Relaxed structures: P63/mmc VP(10-10) on Fddd TiGe2(111)

5 cells of VP(10-10) on 4 of TiGe2(111), with [0001] along [01-1]; the film is strained by +1.1% and −1.3% in the plane and +0.4% along its normal. The learned potential PET-MAD placed the film on the substrate, for up to three pairs of terminations. DFT then relaxed up to 6 Å on each side of the interface, with the rest of the substrate held and the rest of the film rigid, and the same atoms of each slab alone.

The interface (48 Ge, 50 P, 24 Ti and 50 V atoms), relaxed in r2SCAN+rVV10:
172
Lattice="-3.7083 4.8769 0 -12.4752 -9.7539 0 0 0 38.4" pbc="T T F"
Ge -11.178 -7.12 6.846
Ge -9.914 -2.243 6.846
Ge -4.941 -2.243 6.846
Ge -3.676 2.634 6.846
Ge -13.451 -4.405 7.488
Ge -8.479 -4.405 7.488
Ge -7.214 0.472 7.488
Ge -2.241 0.472 7.488
Ti -13.604 -6.928 7.911
Ti -12.339 -2.051 7.911
Ti -7.366 -2.051 7.911
Ti -6.101 2.826 7.911
Ti -16.055 -4.925 8.799
Ti -11.082 -4.925 8.799
Ti -9.817 -0.048 8.799
Ti -4.844 -0.048 8.799
Ge -11.09 -7.547 9.295
Ge -9.825 -2.67 9.295
Ge -4.853 -2.67 9.295
Ge -3.588 2.207 9.295
Ge -13.607 -5.547 10.1
Ge -8.634 -5.547 10.1
Ge -7.369 -0.67 10.1
Ge -2.396 -0.67 10.1
Ge -13.583 -8.164 10.449
Ge -12.318 -3.287 10.449
Ge -7.345 -3.287 10.449
Ge -6.08 1.59 10.449
Ge -11.124 -6.192 11.463
Ge -9.859 -1.315 11.463
Ge -4.886 -1.315 11.463
Ge -3.622 3.562 11.463
Ti -14.842 -3.931 11.746
Ti -9.869 -3.931 11.746
Ti -8.604 0.946 11.746
Ti -3.632 0.946 11.746
Ti -13.609 -6.874 12.711
Ti -12.385 -1.973 12.725
Ti -7.405 -1.953 12.733
Ti -6.145 2.899 12.761
Ge -6.15 0.339 13.047
Ge -12.374 -4.541 13.13
Ge -7.468 -4.541 13.057
Ge -1.222 0.297 13.056
Ge -11.116 -7.553 14.044
Ge -10.024 -2.696 13.996
Ge -4.953 -2.61 14.045
Ge -3.721 2.188 14.026
Ge -14.9 -5.259 14.288
Ge -8.757 -0.295 14.265
Ge -9.935 -5.309 14.429
Ge -3.682 -0.406 14.454
Ge -13.565 -8.172 15.315
Ti -6.382 -0.959 15.424
Ge -6.21 1.627 15.441
Ti -12.456 -5.874 15.488
Ge -7.444 -3.274 15.472
Ti -11.16 -0.957 15.473
Ge -12.427 -3.283 15.629
Ti -4.891 3.88 15.594
Ti -14.899 -4.06 16.618
Ti -4.941 -3.807 16.64
Ti -9.993 -4.033 16.657
Ge -8.884 -1.554 16.675
Ti -3.674 0.91 16.703
Ge -2.469 3.162 16.779
Ge -2.978 -1.693 17.501
Ge -11.194 -6.545 17.648
Ge -8.761 -6.233 17.661
Ge -5.379 -1.134 17.69
Ge -1.211 0.557 17.749
Ge -7.258 -4.106 18.195
P -6.935 0.603 18.631
P -14.038 -5.383 18.698
P -11.422 -3.587 18.7
P -4.209 2.31 18.742
P -9.041 -1.553 18.971
V -13.702 -3.186 19.515
V -2.017 2.104 19.635
V -4.471 0.172 19.687
V -9.377 -3.727 19.823
V -6.897 -1.781 19.834
V -3.726 4.555 19.782
V -11.92 -5.646 19.882
V -11.225 -1.336 19.887
V -8.824 0.612 19.884
V -6.284 2.526 19.898
P -12.232 -7.876 20.567
P -9.735 -5.934 20.642
P -2.269 -0.096 20.577
P -4.736 -2.038 20.664
P -7.247 -3.985 20.755
P -12.869 -4.435 21.547
P -2.855 3.311 21.525
P -10.329 -2.543 21.628
P -7.843 -0.584 21.608
P -5.334 1.34 21.584
V -13.152 -6.66 22.426
V -15.043 -4.239 22.437
V -3.158 1.135 22.45
V -5.027 3.575 22.431
V -10.685 -4.74 22.473
V -8.165 -2.773 22.514
V -12.517 -2.271 22.467
V -5.668 -0.835 22.471
V -10.021 -0.334 22.51
V -7.52 1.625 22.493
P -10.991 -6.936 23.372
P -8.505 -4.969 23.393
P -5.982 -3.015 23.398
P -3.487 -1.051 23.374
P -1.006 0.896 23.366
P -14.085 -5.454 24.293
P -11.59 -3.503 24.293
P -9.095 -1.552 24.293
P -6.6 0.399 24.293
P -4.105 2.35 24.293
V -11.91 -5.698 25.2
V -9.415 -3.747 25.2
V -13.764 -3.258 25.201
V -6.92 -1.796 25.2
V -11.269 -1.307 25.201
V -4.425 0.155 25.2
V -8.774 0.644 25.201
V -1.93 2.105 25.2
V -6.279 2.595 25.201
V -3.784 4.545 25.201
P -12.231 -7.892 26.108
P -9.736 -5.941 26.108
P -7.241 -3.99 26.108
P -4.746 -2.04 26.108
P -2.251 -0.089 26.108
P -12.837 -4.479 27.008
P -10.342 -2.528 27.008
P -7.847 -0.577 27.008
P -5.352 1.374 27.008
P -2.857 3.324 27.008
V -13.17 -6.657 27.913
V -10.675 -4.707 27.913
V -15 -4.252 27.913
V -8.18 -2.756 27.913
V -12.505 -2.301 27.913
V -5.685 -0.805 27.913
V -10.01 -0.35 27.913
V -3.19 1.146 27.913
V -7.514 1.6 27.913
V -5.019 3.551 27.913
P -10.982 -6.919 28.751
P -8.486 -4.968 28.751
P -5.992 -3.017 28.751
P -3.496 -1.066 28.751
P -1.001 0.885 28.751
P -14.084 -5.455 29.83
P -11.589 -3.504 29.83
P -9.094 -1.553 29.83
P -6.599 0.398 29.83
P -4.104 2.348 29.83
V -11.848 -5.777 30.522
V -9.353 -3.826 30.522
V -13.825 -3.184 30.524
V -6.858 -1.875 30.522
V -11.329 -1.233 30.524
V -4.363 0.076 30.522
V -8.834 0.718 30.524
V -1.868 2.026 30.522
V -6.339 2.669 30.524
V -3.844 4.619 30.524
P -12.229 -7.892 31.591
P -9.735 -5.941 31.591
P -7.239 -3.991 31.591
P -4.744 -2.04 31.591
P -2.249 -0.089 31.591

The strained slab of P63/mmc VP(10-10) alone (50 P and 50 V atoms), relaxed in r2SCAN+rVV10:
100
Lattice="-3.7083 4.8769 0 -12.4752 -9.7539 0 0 0 25.92" pbc="T T F"
P -14.099 -5.419 6.586
P -11.604 -3.468 6.586
P -9.109 -1.517 6.586
P -6.614 0.434 6.586
P -4.119 2.384 6.586
V -11.968 -5.606 7.601
V -9.473 -3.655 7.601
V -13.735 -3.281 7.601
V -6.978 -1.704 7.601
V -11.24 -1.33 7.601
V -4.483 0.246 7.601
V -8.745 0.62 7.601
V -1.988 2.198 7.601
V -6.25 2.572 7.602
V -3.755 4.522 7.601
P -12.245 -7.857 8.348
P -9.75 -5.907 8.348
P -7.255 -3.956 8.348
P -4.76 -2.005 8.348
P -2.265 -0.054 8.348
P -12.851 -4.443 9.356
P -10.356 -2.493 9.356
P -7.861 -0.542 9.356
P -5.366 1.409 9.356
P -2.871 3.36 9.356
V -13.162 -6.651 10.233
V -10.667 -4.701 10.233
V -15.036 -4.186 10.233
V -8.172 -2.75 10.233
V -12.541 -2.236 10.233
V -5.677 -0.799 10.233
V -10.046 -0.285 10.233
V -3.182 1.152 10.233
V -7.551 1.666 10.234
V -5.056 3.617 10.233
P -10.997 -6.882 11.139
P -8.502 -4.931 11.139
P -6.007 -2.981 11.139
P -3.512 -1.03 11.139
P -1.017 0.921 11.139
P -14.099 -5.419 12.054
P -11.604 -3.468 12.054
P -9.109 -1.517 12.054
P -6.614 0.433 12.054
P -4.119 2.384 12.054
V -11.924 -5.663 12.961
V -9.429 -3.712 12.961
V -13.778 -3.223 12.962
V -6.934 -1.762 12.961
V -11.283 -1.272 12.962
V -4.439 0.189 12.961
V -8.788 0.678 12.962
V -1.944 2.14 12.961
V -6.293 2.629 12.962
V -3.798 4.58 12.962
P -12.245 -7.857 13.869
P -9.75 -5.907 13.869
P -7.255 -3.956 13.869
P -4.76 -2.005 13.869
P -2.265 -0.054 13.869
P -12.851 -4.444 14.769
P -10.356 -2.493 14.769
P -7.86 -0.543 14.769
P -5.365 1.408 14.769
P -2.87 3.359 14.769
V -13.184 -6.623 15.674
V -10.689 -4.672 15.674
V -15.014 -4.217 15.675
V -8.194 -2.721 15.674
V -12.518 -2.267 15.675
V -5.699 -0.77 15.674
V -10.024 -0.316 15.675
V -3.204 1.18 15.674
V -7.528 1.635 15.675
V -5.033 3.586 15.675
P -10.995 -6.884 16.512
P -8.5 -4.933 16.512
P -6.005 -2.982 16.512
P -3.51 -1.032 16.512
P -1.015 0.919 16.512
P -14.098 -5.42 17.591
P -11.603 -3.469 17.591
P -9.108 -1.519 17.591
P -6.613 0.432 17.591
P -4.118 2.383 17.591
V -11.862 -5.742 18.283
V -9.367 -3.791 18.283
V -13.838 -3.149 18.285
V -6.872 -1.841 18.283
V -11.343 -1.198 18.285
V -4.377 0.11 18.283
V -8.848 0.752 18.285
V -1.882 2.061 18.283
V -6.353 2.703 18.285
V -3.858 4.654 18.285
P -12.243 -7.858 19.352
P -9.748 -5.907 19.352
P -7.253 -3.956 19.352
P -4.758 -2.005 19.352
P -2.263 -0.055 19.352
